Relaxed structures from a DFT study of an adlayer of CH on Si-terminated ZrSi2(021) (axes c < a < b)

They can include metastable forms and reference structures, such as a clean host or a free molecule. Learned potentials proposed many of the starting structures, and made any amorphous part.

A slab (CHSi36Zr18), relaxed in rev-vdW-DF2 with the first 30 atoms held:
56
Lattice="9.9472 0 0 -3.7619 9.2084 0 0 0 25" pbc="T T F"
Si 2.498 0.55 6
Si 4.559 3.619 6
Si 6.621 6.689 6
Si 7.399 1.712 6.352
Si -0.487 4.781 6.352
Si 1.575 7.851 6.352
Zr 9.669 0.187 7.045
Zr 1.783 3.256 7.045
Zr 3.845 6.326 7.045
Zr 4.782 1.242 7.301
Zr 6.844 4.311 7.301
Zr -1.041 7.381 7.301
Si -0.833 2.787 7.994
Si 1.229 5.856 7.994
Si 3.291 8.926 7.994
Si 2.007 0.879 8.345
Si 4.068 3.949 8.345
Si 6.13 7.018 8.345
Si 5.917 2.707 9.291
Si -1.969 5.777 9.291
Si 0.093 8.846 9.291
Si 8.756 0.8 9.642
Si 0.871 3.869 9.642
Si 2.932 6.939 9.642
Zr 3.141 2.345 10.335
Zr 5.202 5.414 10.335
Zr -2.683 8.484 10.335
Zr 6.14 0.33 10.591
Zr 8.202 3.4 10.591
Zr 0.316 6.469 10.591
Si 0.526 1.874 11.308
Si 2.569 4.949 11.28
Si 4.638 8.028 11.28
Si 5.405 3.068 11.643
Si -2.497 6.114 11.643
Si -0.44 9.204 11.671
Si 7.225 1.843 12.592
Si -0.674 4.893 12.592
Si 1.378 7.983 12.618
Si 2.269 2.954 12.987
Si 4.297 6.022 12.984
Si -3.576 9.06 12.987
Zr 4.558 1.435 13.637
Zr 6.599 4.476 13.647
Zr -1.304 7.515 13.637
Zr -0.388 2.488 13.888
Zr 1.641 5.568 13.872
Zr 3.713 8.652 13.872
Si 1.841 0.99 14.536
Si 3.877 4.13 14.516
Si 5.89 7.127 14.516
Si 7.028 1.976 14.936
Si -0.871 5.025 14.936
Si 1.095 8.174 14.98
C 3.28 0.024 15.274
H 3.192 0.083 16.371

A slab (C4H4Si36Zr18), relaxed in rev-vdW-DF2 with the first 30 atoms held:
62
Lattice="9.9472 0 0 -3.7619 9.2084 0 0 0 25" pbc="T T F"
Si 2.498 0.55 6
Si 4.559 3.619 6
Si 6.621 6.689 6
Si 7.399 1.712 6.352
Si -0.487 4.781 6.352
Si 1.575 7.851 6.352
Zr 9.669 0.187 7.045
Zr 1.783 3.256 7.045
Zr 3.845 6.326 7.045
Zr 4.782 1.242 7.301
Zr 6.844 4.311 7.301
Zr -1.041 7.381 7.301
Si -0.833 2.787 7.994
Si 1.229 5.856 7.994
Si 3.291 8.926 7.994
Si 2.007 0.879 8.345
Si 4.068 3.949 8.345
Si 6.13 7.018 8.345
Si 5.917 2.707 9.291
Si -1.969 5.777 9.291
Si 0.093 8.846 9.291
Si 8.756 0.8 9.642
Si 0.871 3.869 9.642
Si 2.932 6.939 9.642
Zr 3.141 2.345 10.335
Zr 5.202 5.414 10.335
Zr -2.683 8.484 10.335
Zr 6.14 0.33 10.591
Zr 8.202 3.4 10.591
Zr 0.316 6.469 10.591
Si 0.515 1.879 11.316
Si 2.579 4.949 11.32
Si 4.641 8.021 11.316
Si 5.394 3.058 11.629
Si -2.475 6.125 11.617
Si -0.421 9.183 11.617
Si 7.203 1.843 12.604
Si -0.67 4.888 12.603
Si 1.407 7.98 12.603
Si -3.545 9.063 12.944
Si 2.223 2.938 12.997
Si 4.306 6.04 12.997
Zr 4.478 1.416 13.605
Zr 6.568 4.527 13.604
Zr -1.295 7.552 13.615
Zr 1.619 5.594 13.914
Zr -0.472 2.437 13.97
Zr 3.751 8.724 13.97
Si 3.865 4.085 14.534
Si 1.817 0.987 14.561
Si 5.959 7.153 14.561
Si 6.806 2.111 14.959
Si -0.985 5.09 14.971
Si 1.101 8.196 14.971
C 3.259 0.004 15.261
C 5.28 3.136 15.313
C 7.415 6.19 15.261
C 8.219 1.16 15.491
H 3.178 0.051 16.36
H 5.189 3.2 16.411
H 7.342 6.248 16.36
H 8.545 0.935 16.512

A slab (C4H4Si36Zr18), relaxed in rev-vdW-DF2 with the first 30 atoms held:
62
Lattice="9.9472 0 0 -3.7619 9.2084 0 0 0 25" pbc="T T F"
Si 2.498 0.55 6
Si 4.559 3.619 6
Si 6.621 6.689 6
Si 7.399 1.712 6.352
Si -0.487 4.781 6.352
Si 1.575 7.851 6.352
Zr 9.669 0.187 7.045
Zr 1.783 3.256 7.045
Zr 3.845 6.326 7.045
Zr 4.782 1.242 7.301
Zr 6.844 4.311 7.301
Zr -1.041 7.381 7.301
Si -0.833 2.787 7.994
Si 1.229 5.856 7.994
Si 3.291 8.926 7.994
Si 2.007 0.879 8.345
Si 4.068 3.949 8.345
Si 6.13 7.018 8.345
Si 5.917 2.707 9.291
Si -1.969 5.777 9.291
Si 0.093 8.846 9.291
Si 8.756 0.8 9.642
Si 0.871 3.869 9.642
Si 2.932 6.939 9.642
Zr 3.141 2.345 10.335
Zr 5.202 5.414 10.335
Zr -2.683 8.484 10.335
Zr 6.14 0.33 10.591
Zr 8.202 3.4 10.591
Zr 0.316 6.469 10.591
Si 0.523 1.876 11.26
Si 2.58 4.958 11.311
Si 4.633 8.014 11.311
Si 5.417 3.073 11.635
Si 7.451 6.101 11.635
Si -0.436 9.201 11.627
Si 7.221 1.838 12.609
Si -0.67 4.898 12.609
Si 1.386 7.978 12.581
Si 2.252 2.947 12.96
Si 4.294 6.024 13.008
Si -3.577 9.078 12.96
Zr 4.514 1.435 13.612
Zr -1.321 7.556 13.612
Zr 6.585 4.485 13.748
Zr -0.368 2.474 13.886
Zr 1.584 5.614 13.879
Zr 3.649 8.688 13.879
Si 1.827 1 14.537
Si 3.784 4.098 14.579
Si 5.884 7.225 14.579
Si 1.077 8.185 14.945
Si 6.902 2.03 15.027
Si -0.969 5.121 15.027
C 3.268 0.031 15.243
C 5.207 3.087 15.243
C 7.358 6.289 15.243
C 8.165 3.424 15.444
H 3.179 0.09 16.341
H 5.179 3.137 16.346
H 7.302 6.296 16.346
H 8.061 3.494 16.541

A slab (C6H6Si36Zr18), relaxed in rev-vdW-DF2 with the first 30 atoms held:
66
Lattice="9.9472 0 0 -3.7619 9.2084 0 0 0 25" pbc="T T F"
Si 2.498 0.55 6
Si 4.559 3.619 6
Si 6.621 6.689 6
Si 7.399 1.712 6.352
Si -0.487 4.781 6.352
Si 1.575 7.851 6.352
Zr 9.669 0.187 7.045
Zr 1.783 3.256 7.045
Zr 3.845 6.326 7.045
Zr 4.782 1.242 7.301
Zr 6.844 4.311 7.301
Zr -1.041 7.381 7.301
Si -0.833 2.787 7.994
Si 1.229 5.856 7.994
Si 3.291 8.926 7.994
Si 2.007 0.879 8.345
Si 4.068 3.949 8.345
Si 6.13 7.018 8.345
Si 5.917 2.707 9.291
Si -1.969 5.777 9.291
Si 0.093 8.846 9.291
Si 8.756 0.8 9.642
Si 0.871 3.869 9.642
Si 2.932 6.939 9.642
Zr 3.141 2.345 10.335
Zr 5.202 5.414 10.335
Zr -2.683 8.484 10.335
Zr 6.14 0.33 10.591
Zr 8.202 3.4 10.591
Zr 0.316 6.469 10.591
Si 0.519 1.878 11.331
Si 2.581 4.948 11.331
Si 4.643 8.017 11.33
Si 5.404 3.052 11.621
Si -2.482 6.121 11.621
Si -0.42 9.191 11.621
Si 7.211 1.838 12.6
Si -0.675 4.908 12.6
Si 1.387 7.977 12.6
Si 2.261 2.936 12.971
Si 4.323 6.005 12.971
Si -3.562 9.075 12.971
Zr 4.48 1.445 13.605
Zr 6.542 4.514 13.605
Zr -1.343 7.584 13.605
Zr -0.435 2.52 14.056
Zr 1.627 5.589 14.056
Zr 3.689 8.658 14.056
Si 1.821 1.004 14.559
Si 3.883 4.074 14.559
Si 5.944 7.143 14.559
Si 6.823 2.098 14.939
Si -1.062 5.168 14.939
Si 0.999 8.237 14.939
C 3.241 0.051 15.316
C 5.302 3.12 15.316
C 7.364 6.19 15.316
C 8.243 1.145 15.465
C 0.357 4.215 15.465
C 2.419 7.284 15.465
H 3.164 0.104 16.415
H 5.225 3.172 16.415
H 7.287 6.242 16.415
H 8.602 0.904 16.47
H 0.716 3.973 16.47
H 2.778 7.041 16.47

A slab (C6H6Si36Zr18), relaxed in rev-vdW-DF2 with the first 30 atoms held:
66
Lattice="9.9472 0 0 -3.7619 9.2084 0 0 0 25" pbc="T T F"
Si 2.498 0.55 6
Si 4.559 3.619 6
Si 6.621 6.689 6
Si 7.399 1.712 6.352
Si -0.487 4.781 6.352
Si 1.575 7.851 6.352
Zr 9.669 0.187 7.045
Zr 1.783 3.256 7.045
Zr 3.845 6.326 7.045
Zr 4.782 1.242 7.301
Zr 6.844 4.311 7.301
Zr -1.041 7.381 7.301
Si -0.833 2.787 7.994
Si 1.229 5.856 7.994
Si 3.291 8.926 7.994
Si 2.007 0.879 8.345
Si 4.068 3.949 8.345
Si 6.13 7.018 8.345
Si 5.917 2.707 9.291
Si -1.969 5.777 9.291
Si 0.093 8.846 9.291
Si 8.756 0.8 9.642
Si 0.871 3.869 9.642
Si 2.932 6.939 9.642
Zr 3.141 2.345 10.335
Zr 5.202 5.414 10.335
Zr -2.683 8.484 10.335
Zr 6.14 0.33 10.591
Zr 8.202 3.4 10.591
Zr 0.316 6.469 10.591
Si 0.531 1.871 11.244
Si 2.565 4.931 11.262
Si 4.652 8.039 11.262
Si 5.387 3.051 11.626
Si -2.488 6.136 11.626
Si 3.304 0.008 11.659
Si 1.343 8.006 12.594
Si 7.222 1.855 12.651
Si -0.686 4.89 12.65
Si 4.278 6.035 12.921
Si 2.25 2.96 12.958
Si -3.59 9.075 12.958
Zr 6.501 4.542 13.614
Zr 4.542 1.461 13.696
Zr -1.335 7.521 13.696
Zr -0.344 2.458 13.843
Zr 1.642 5.677 13.887
Zr 3.612 8.61 13.888
Si 1.845 0.988 14.549
Si 3.761 4.18 14.536
Si 5.799 7.216 14.536
Si 6.83 2.258 15.047
Si -1.207 5.101 15.046
Si 1.12 8.155 15.003
C 5.19 3.283 15.24
C 7.171 6.232 15.24
C 3.299 0.012 15.281
C 6.304 0.55 15.514
C 0.174 6.236 15.513
C 8.318 3.322 15.578
H 5.133 3.301 16.345
H 7.132 6.277 16.345
H 3.176 0.094 16.376
H 5.954 0.559 16.561
H 0.033 6.556 16.56
H 8.337 3.31 16.685

A slab (C6H6Si36Zr18), relaxed in rev-vdW-DF2 with the first 30 atoms held:
66
Lattice="9.9472 0 0 -3.7619 9.2084 0 0 0 25" pbc="T T F"
Si 2.498 0.55 6
Si 4.559 3.619 6
Si 6.621 6.689 6
Si 7.399 1.712 6.352
Si -0.487 4.781 6.352
Si 1.575 7.851 6.352
Zr 9.669 0.187 7.045
Zr 1.783 3.256 7.045
Zr 3.845 6.326 7.045
Zr 4.782 1.242 7.301
Zr 6.844 4.311 7.301
Zr -1.041 7.381 7.301
Si -0.833 2.787 7.994
Si 1.229 5.856 7.994
Si 3.291 8.926 7.994
Si 2.007 0.879 8.345
Si 4.068 3.949 8.345
Si 6.13 7.018 8.345
Si 5.917 2.707 9.291
Si -1.969 5.777 9.291
Si 0.093 8.846 9.291
Si 8.756 0.8 9.642
Si 0.871 3.869 9.642
Si 2.932 6.939 9.642
Zr 3.141 2.345 10.335
Zr 5.202 5.414 10.335
Zr -2.683 8.484 10.335
Zr 6.14 0.33 10.591
Zr 8.202 3.4 10.591
Zr 0.316 6.469 10.591
Si 0.515 1.874 11.309
Si 2.567 4.95 11.314
Si 4.64 8.013 11.315
Si 5.43 3.042 11.62
Si -2.474 6.121 11.616
Si -0.436 9.194 11.629
Si 7.229 1.812 12.602
Si -0.675 4.892 12.62
Si 1.391 8.009 12.596
Si -3.544 9.058 12.949
Si 2.24 2.958 12.999
Si 4.321 5.998 12.954
Zr 4.5 1.429 13.584
Zr 6.588 4.511 13.605
Zr -1.325 7.534 13.613
Zr -0.451 2.428 13.961
Zr 1.637 5.652 14.021
Zr 3.727 8.621 14.02
Si 5.962 7.134 14.548
Si 1.814 0.998 14.558
Si 3.993 3.997 14.554
Si 0.996 8.24 14.948
Si 6.876 2.045 14.955
Si -0.993 5.082 15
C 3.238 0.06 15.31
C 5.43 3.093 15.334
C 7.395 6.166 15.262
C 8.299 1.115 15.478
C 2.472 7.418 15.542
C 2.644 4.612 15.595
H 3.168 0.126 16.409
H 5.276 3.171 16.423
H 7.308 6.214 16.361
H 8.611 0.892 16.503
H 2.708 7.198 16.587
H 2.526 4.339 16.651

A slab (C6H6Si36Zr18), relaxed in rev-vdW-DF2 with the first 30 atoms held:
66
Lattice="9.9472 0 0 -3.7619 9.2084 0 0 0 25" pbc="T T F"
Si 2.498 0.55 6
Si 4.559 3.619 6
Si 6.621 6.689 6
Si 7.399 1.712 6.352
Si -0.487 4.781 6.352
Si 1.575 7.851 6.352
Zr 9.669 0.187 7.045
Zr 1.783 3.256 7.045
Zr 3.845 6.326 7.045
Zr 4.782 1.242 7.301
Zr 6.844 4.311 7.301
Zr -1.041 7.381 7.301
Si -0.833 2.787 7.994
Si 1.229 5.856 7.994
Si 3.291 8.926 7.994
Si 2.007 0.879 8.345
Si 4.068 3.949 8.345
Si 6.13 7.018 8.345
Si 5.917 2.707 9.291
Si -1.969 5.777 9.291
Si 0.093 8.846 9.291
Si 8.756 0.8 9.642
Si 0.871 3.869 9.642
Si 2.932 6.939 9.642
Zr 3.141 2.345 10.335
Zr 5.202 5.414 10.335
Zr -2.683 8.484 10.335
Zr 6.14 0.33 10.591
Zr 8.202 3.4 10.591
Zr 0.316 6.469 10.591
Si 0.52 1.886 11.28
Si 2.583 4.962 11.281
Si 4.646 8.007 11.256
Si 5.382 3.057 11.621
Si -0.4 9.192 11.626
Si -2.502 6.158 11.651
Si 7.187 1.847 12.597
Si -0.724 4.938 12.641
Si 1.409 7.957 12.654
Si 2.242 2.939 12.929
Si -3.58 9.091 12.939
Si 4.285 6.007 12.982
Zr 6.536 4.5 13.617
Zr 4.5 1.458 13.669
Zr -1.304 7.635 13.687
Zr -0.467 2.559 13.913
Zr 1.582 5.451 13.939
Zr 3.77 8.674 13.875
Si 1.684 1.111 14.499
Si 5.93 7.162 14.527
Si 3.85 4.101 14.565
Si 6.904 2.039 15.004
Si 0.95 8.393 15.044
Si -0.949 5.327 15.111
C 3.081 0.219 15.232
C 5.304 3.157 15.252
C 7.303 6.151 15.304
C 6.15 0.255 15.515
C 0.102 3.939 15.531
C 0.466 6.712 15.507
H 3.026 0.21 16.337
H 5.216 3.154 16.352
H 7.157 6.214 16.398
H 0.634 3.918 16.489
H 6.099 0.419 16.606
H 0.291 6.618 16.596

A slab (C8H8Si36Zr18), relaxed in rev-vdW-DF2 with the first 30 atoms held:
70
Lattice="9.9472 0 0 -3.7619 9.2084 0 0 0 25" pbc="T T F"
Si 2.498 0.55 6
Si 4.559 3.619 6
Si 6.621 6.689 6
Si 7.399 1.712 6.352
Si -0.487 4.781 6.352
Si 1.575 7.851 6.352
Zr 9.669 0.187 7.045
Zr 1.783 3.256 7.045
Zr 3.845 6.326 7.045
Zr 4.782 1.242 7.301
Zr 6.844 4.311 7.301
Zr -1.041 7.381 7.301
Si -0.833 2.787 7.994
Si 1.229 5.856 7.994
Si 3.291 8.926 7.994
Si 2.007 0.879 8.345
Si 4.068 3.949 8.345
Si 6.13 7.018 8.345
Si 5.917 2.707 9.291
Si -1.969 5.777 9.291
Si 0.093 8.846 9.291
Si 8.756 0.8 9.642
Si 0.871 3.869 9.642
Si 2.932 6.939 9.642
Zr 3.141 2.345 10.335
Zr 5.202 5.414 10.335
Zr -2.683 8.484 10.335
Zr 6.14 0.33 10.591
Zr 8.202 3.4 10.591
Zr 0.316 6.469 10.591
Si 0.488 1.871 11.271
Si 2.515 4.888 11.29
Si 4.635 7.986 11.304
Si 5.444 3.029 11.623
Si -0.352 9.183 11.604
Si 7.43 6.144 11.678
Si 7.287 1.761 12.64
Si 1.519 7.965 12.616
Si -0.773 4.904 12.684
Si -3.475 9.062 12.819
Si 2.153 2.882 12.903
Si 4.205 5.994 12.938
Zr 4.525 1.404 13.636
Zr -1.143 7.598 13.568
Zr 6.404 4.489 13.66
Zr 1.48 5.5 13.938
Zr -0.381 2.462 13.975
Zr 4.038 8.574 14.034
Si 3.633 4.012 14.376
C 5.179 6.495 14.53
Si 1.496 0.72 14.723
Si 6.667 2.129 14.954
Si 1.178 8.218 14.993
Si 6.531 7.562 15.144
C 3.217 0.213 15.155
C 5.01 3.182 15.188
Si -1.156 5.093 15.267
H 4.562 6.137 15.383
C 6.213 0.386 15.465
C 7.878 3.412 15.46
C 9.778 0.12 15.578
C 0.538 4.431 15.569
C -1.944 6.684 15.78
H 3.3 0.259 16.258
H 5.033 3.264 16.289
H 0.676 3.9 16.521
H 6.13 0.422 16.568
H 9.574 0.404 16.624
H 7.866 3.421 16.57
H -1.356 7.205 16.55

A slab (C8H8Si36Zr18), relaxed in rev-vdW-DF2 with the first 30 atoms held:
70
Lattice="9.9472 0 0 -3.7619 9.2084 0 0 0 25" pbc="T T F"
Si 2.498 0.55 6
Si 4.559 3.619 6
Si 6.621 6.689 6
Si 7.399 1.712 6.352
Si -0.487 4.781 6.352
Si 1.575 7.851 6.352
Zr 9.669 0.187 7.045
Zr 1.783 3.256 7.045
Zr 3.845 6.326 7.045
Zr 4.782 1.242 7.301
Zr 6.844 4.311 7.301
Zr -1.041 7.381 7.301
Si -0.833 2.787 7.994
Si 1.229 5.856 7.994
Si 3.291 8.926 7.994
Si 2.007 0.879 8.345
Si 4.068 3.949 8.345
Si 6.13 7.018 8.345
Si 5.917 2.707 9.291
Si -1.969 5.777 9.291
Si 0.093 8.846 9.291
Si 8.756 0.8 9.642
Si 0.871 3.869 9.642
Si 2.932 6.939 9.642
Zr 3.141 2.345 10.335
Zr 5.202 5.414 10.335
Zr -2.683 8.484 10.335
Zr 6.14 0.33 10.591
Zr 8.202 3.4 10.591
Zr 0.316 6.469 10.591
Si 0.506 1.875 11.229
Si 2.516 4.891 11.254
Si 4.628 7.982 11.274
Si -0.372 9.174 11.625
Si 5.42 3.108 11.661
Si 7.437 6.141 11.694
Si 7.218 1.833 12.632
Si -0.746 4.871 12.634
Si 1.521 7.973 12.644
Si -3.489 9.043 12.777
Si 2.16 2.864 12.924
Si 4.129 5.971 12.891
Zr 4.509 1.451 13.611
Zr -1.11 7.543 13.642
Zr -0.401 2.377 13.906
Zr 6.476 4.723 13.932
Zr 1.512 5.487 13.884
Zr 3.994 8.682 13.943
C 4.954 6.568 14.479
Si 3.556 3.968 14.558
Si 1.492 0.751 14.707
Si 6.412 7.609 14.857
Si 6.692 2.143 14.968
Si -0.95 4.957 15.029
Si 1.103 8.451 15.04
C 3.165 0.221 15.216
C 5.072 3.216 15.228
C -2.258 6.304 15.407
H 4.382 6.254 15.376
C 9.77 0.112 15.521
C 6.261 0.402 15.529
C 7.981 3.356 15.468
C 0.811 6.746 15.548
H 3.152 0.19 16.326
H 5.035 3.181 16.334
H -2.254 6.396 16.512
H 9.537 0.333 16.574
H 6.203 0.452 16.636
H 7.913 3.469 16.566
H 0.401 6.653 16.565

A slab (C8H8Si36Zr18), relaxed in rev-vdW-DF2 with the first 30 atoms held:
70
Lattice="9.9472 0 0 -3.7619 9.2084 0 0 0 25" pbc="T T F"
Si 2.498 0.55 6
Si 4.559 3.619 6
Si 6.621 6.689 6
Si 7.399 1.712 6.352
Si -0.487 4.781 6.352
Si 1.575 7.851 6.352
Zr 9.669 0.187 7.045
Zr 1.783 3.256 7.045
Zr 3.845 6.326 7.045
Zr 4.782 1.242 7.301
Zr 6.844 4.311 7.301
Zr -1.041 7.381 7.301
Si -0.833 2.787 7.994
Si 1.229 5.856 7.994
Si 3.291 8.926 7.994
Si 2.007 0.879 8.345
Si 4.068 3.949 8.345
Si 6.13 7.018 8.345
Si 5.917 2.707 9.291
Si -1.969 5.777 9.291
Si 0.093 8.846 9.291
Si 8.756 0.8 9.642
Si 0.871 3.869 9.642
Si 2.932 6.939 9.642
Zr 3.141 2.345 10.335
Zr 5.202 5.414 10.335
Zr -2.683 8.484 10.335
Zr 6.14 0.33 10.591
Zr 8.202 3.4 10.591
Zr 0.316 6.469 10.591
Si 0.488 1.871 11.271
Si 2.515 4.888 11.29
Si 4.635 7.986 11.303
Si 5.444 3.029 11.623
Si -0.352 9.183 11.604
Si 7.43 6.144 11.678
Si 7.286 1.762 12.639
Si 1.519 7.965 12.616
Si -0.774 4.904 12.684
Si -3.475 9.061 12.819
Si 2.152 2.881 12.903
Si 4.205 5.995 12.938
Zr 4.525 1.403 13.636
Zr -1.143 7.598 13.568
Zr 6.403 4.49 13.66
Zr 1.48 5.501 13.938
Zr -0.381 2.462 13.975
Zr 4.039 8.576 14.033
Si 3.632 4.014 14.374
C 5.178 6.497 14.531
Si 1.497 0.723 14.721
Si 6.665 2.131 14.954
Si 1.177 8.219 14.994
Si 6.53 7.565 15.144
C 3.217 0.211 15.155
C 5.009 3.183 15.187
Si -1.158 5.094 15.265
H 4.56 6.139 15.384
C 6.214 0.387 15.464
C 7.878 3.412 15.46
C 9.779 0.124 15.578
C 0.537 4.433 15.569
C -1.945 6.685 15.778
H 3.296 0.256 16.259
H 5.029 3.265 16.289
H 0.674 3.902 16.521
H -1.358 7.206 16.549
H 6.133 0.422 16.568
H 9.575 0.408 16.623
H 7.867 3.418 16.571

A slab (C8H8Si36Zr18), relaxed in rev-vdW-DF2 with the first 30 atoms held:
70
Lattice="9.9472 0 0 -3.7619 9.2084 0 0 0 25" pbc="T T F"
Si 2.498 0.55 6
Si 4.559 3.619 6
Si 6.621 6.689 6
Si 7.399 1.712 6.352
Si -0.487 4.781 6.352
Si 1.575 7.851 6.352
Zr 9.669 0.187 7.045
Zr 1.783 3.256 7.045
Zr 3.845 6.326 7.045
Zr 4.782 1.242 7.301
Zr 6.844 4.311 7.301
Zr -1.041 7.381 7.301
Si -0.833 2.787 7.994
Si 1.229 5.856 7.994
Si 3.291 8.926 7.994
Si 2.007 0.879 8.345
Si 4.068 3.949 8.345
Si 6.13 7.018 8.345
Si 5.917 2.707 9.291
Si -1.969 5.777 9.291
Si 0.093 8.846 9.291
Si 8.756 0.8 9.642
Si 0.871 3.869 9.642
Si 2.932 6.939 9.642
Zr 3.141 2.345 10.335
Zr 5.202 5.414 10.335
Zr -2.683 8.484 10.335
Zr 6.14 0.33 10.591
Zr 8.202 3.4 10.591
Zr 0.316 6.469 10.591
Si 2.518 4.891 11.249
Si 0.497 1.861 11.257
Si 4.631 7.975 11.305
Si 5.44 3.055 11.615
Si -0.366 9.175 11.614
Si -2.508 6.156 11.672
Si 7.268 1.76 12.63
Si 1.527 7.989 12.64
Si -0.765 4.896 12.678
Si -3.476 9.053 12.803
Si 2.158 2.891 12.923
Si 4.179 5.987 12.925
Zr 4.508 1.482 13.602
Zr -1.106 7.572 13.62
Zr 6.422 4.518 13.662
Zr -0.399 2.41 13.934
Zr 1.514 5.524 13.882
Zr 4.069 8.587 14.024
Si 3.547 4.003 14.534
C 5.158 6.487 14.501
Si 1.483 0.724 14.705
Si 6.693 2.145 14.942
Si 1.126 8.473 15.032
Si -1.078 5.043 15.106
Si 6.523 7.528 15.118
C 3.195 0.256 15.181
C 5.036 3.196 15.177
H 4.554 6.138 15.367
C 6.286 0.427 15.512
C 7.91 3.425 15.454
C 9.797 0.088 15.579
C 1.016 6.771 15.589
C -1.958 6.609 15.721
H 3.19 0.266 16.292
H 5.079 3.264 16.28
H 7.773 3.521 16.549
H -1.399 7.117 16.519
H 9.577 0.367 16.622
H 6.235 0.462 16.619
H 0.717 6.608 16.634

A slab (C10H10Si36Zr18), relaxed in rev-vdW-DF2 with the first 30 atoms held:
74
Lattice="9.9472 0 0 -3.7619 9.2084 0 0 0 25" pbc="T T F"
Si 2.498 0.55 6
Si 4.559 3.619 6
Si 6.621 6.689 6
Si 7.399 1.712 6.352
Si -0.487 4.781 6.352
Si 1.575 7.851 6.352
Zr 9.669 0.187 7.045
Zr 1.783 3.256 7.045
Zr 3.845 6.326 7.045
Zr 4.782 1.242 7.301
Zr 6.844 4.311 7.301
Zr -1.041 7.381 7.301
Si -0.833 2.787 7.994
Si 1.229 5.856 7.994
Si 3.291 8.926 7.994
Si 2.007 0.879 8.345
Si 4.068 3.949 8.345
Si 6.13 7.018 8.345
Si 5.917 2.707 9.291
Si -1.969 5.777 9.291
Si 0.093 8.846 9.291
Si 8.756 0.8 9.642
Si 0.871 3.869 9.642
Si 2.932 6.939 9.642
Zr 3.141 2.345 10.335
Zr 5.202 5.414 10.335
Zr -2.683 8.484 10.335
Zr 6.14 0.33 10.591
Zr 8.202 3.4 10.591
Zr 0.316 6.469 10.591
Si 2.535 4.961 11.194
Si 0.513 1.862 11.315
Si 4.649 8.044 11.287
Si -2.488 6.103 11.649
Si -0.429 9.203 11.644
Si 5.49 3.038 11.652
Si -0.717 4.823 12.641
Si 7.33 1.797 12.668
Si 1.39 8.03 12.658
Si 4.199 6.084 12.81
Si -3.549 9.015 12.836
Si 2.169 2.917 12.862
Zr 4.456 1.506 13.588
Zr -1.175 7.446 13.574
Zr 6.473 4.75 13.815
Zr 1.595 5.586 13.928
Zr 3.713 8.521 14.017
Si 3.804 4.121 14.076
Zr -0.161 2.324 14.176
C 5.036 6.599 14.427
C 2.211 1.895 14.499
Si 6.433 7.644 14.877
Si 6.598 2.27 14.965
Si -1.018 4.881 15.11
C 5.027 3.37 15.156
Si 1.854 0.335 15.324
H 2.334 2.658 15.295
C -2.308 6.209 15.333
H 4.518 6.17 15.299
Si 1.15 8.341 15.276
C 2.366 7.017 15.424
C 6.062 0.623 15.471
C 8.033 3.236 15.477
C 0.669 4.362 15.496
C 0.078 0.049 15.8
C -0.55 8.505 15.896
H 4.817 3.331 16.24
H -2.433 6.258 16.436
H 2.796 6.847 16.425
H 0.924 4.071 16.527
H 5.981 0.628 16.58
H 8.039 3.319 16.584
H -0.813 7.738 16.637
H 9.68 0.138 16.84

A slab (C10H10Si36Zr18), relaxed in rev-vdW-DF2 with the first 30 atoms held:
74
Lattice="9.9472 0 0 -3.7619 9.2084 0 0 0 25" pbc="T T F"
Si 2.498 0.55 6
Si 4.559 3.619 6
Si 6.621 6.689 6
Si 7.399 1.712 6.352
Si -0.487 4.781 6.352
Si 1.575 7.851 6.352
Zr 9.669 0.187 7.045
Zr 1.783 3.256 7.045
Zr 3.845 6.326 7.045
Zr 4.782 1.242 7.301
Zr 6.844 4.311 7.301
Zr -1.041 7.381 7.301
Si -0.833 2.787 7.994
Si 1.229 5.856 7.994
Si 3.291 8.926 7.994
Si 2.007 0.879 8.345
Si 4.068 3.949 8.345
Si 6.13 7.018 8.345
Si 5.917 2.707 9.291
Si -1.969 5.777 9.291
Si 0.093 8.846 9.291
Si 8.756 0.8 9.642
Si 0.871 3.869 9.642
Si 2.932 6.939 9.642
Zr 3.141 2.345 10.335
Zr 5.202 5.414 10.335
Zr -2.683 8.484 10.335
Zr 6.14 0.33 10.591
Zr 8.202 3.4 10.591
Zr 0.316 6.469 10.591
Si 2.544 4.973 11.143
Si 0.495 1.849 11.274
Si 4.66 8.051 11.275
Si 5.462 3.012 11.725
Si -2.48 6.1 11.653
Si -0.4 9.198 11.653
Si -0.663 4.844 12.635
Si 1.45 7.991 12.635
Si 7.277 1.793 12.666
Si 2.089 2.981 12.788
Si 4.216 6.147 12.789
Si -3.513 9.04 12.884
Zr -1.159 7.459 13.541
Si 4.011 3.987 13.73
Zr 4.253 1.28 13.851
Zr 6.609 4.788 13.851
Zr 1.673 5.558 13.889
Zr -0.249 2.467 14.037
Zr 3.807 8.505 14.039
C 2.079 2.036 14.426
C 5.087 6.513 14.427
Si 1.682 0.38 14.997
Si 6.583 2.26 14.952
Si 6.47 7.509 14.996
C 5.013 3.314 15.067
Si -0.961 4.919 15.139
Si 1.268 8.239 15.14
H 2.29 2.735 15.25
H 4.521 6.052 15.251
C 6.152 0.574 15.451
C 7.982 3.298 15.45
C 0.691 4.336 15.461
C -2.154 6.285 15.466
C 2.433 6.93 15.461
C -0.448 8.826 15.465
C -3.661 9.141 15.836
H 4.734 3.503 16.12
H 0.96 4.025 16.482
H -1.998 6.461 16.548
H 2.822 6.795 16.481
H -0.552 8.606 16.547
H 6.065 0.515 16.555
H 8.003 3.401 16.554
H 9.823 0.084 16.9
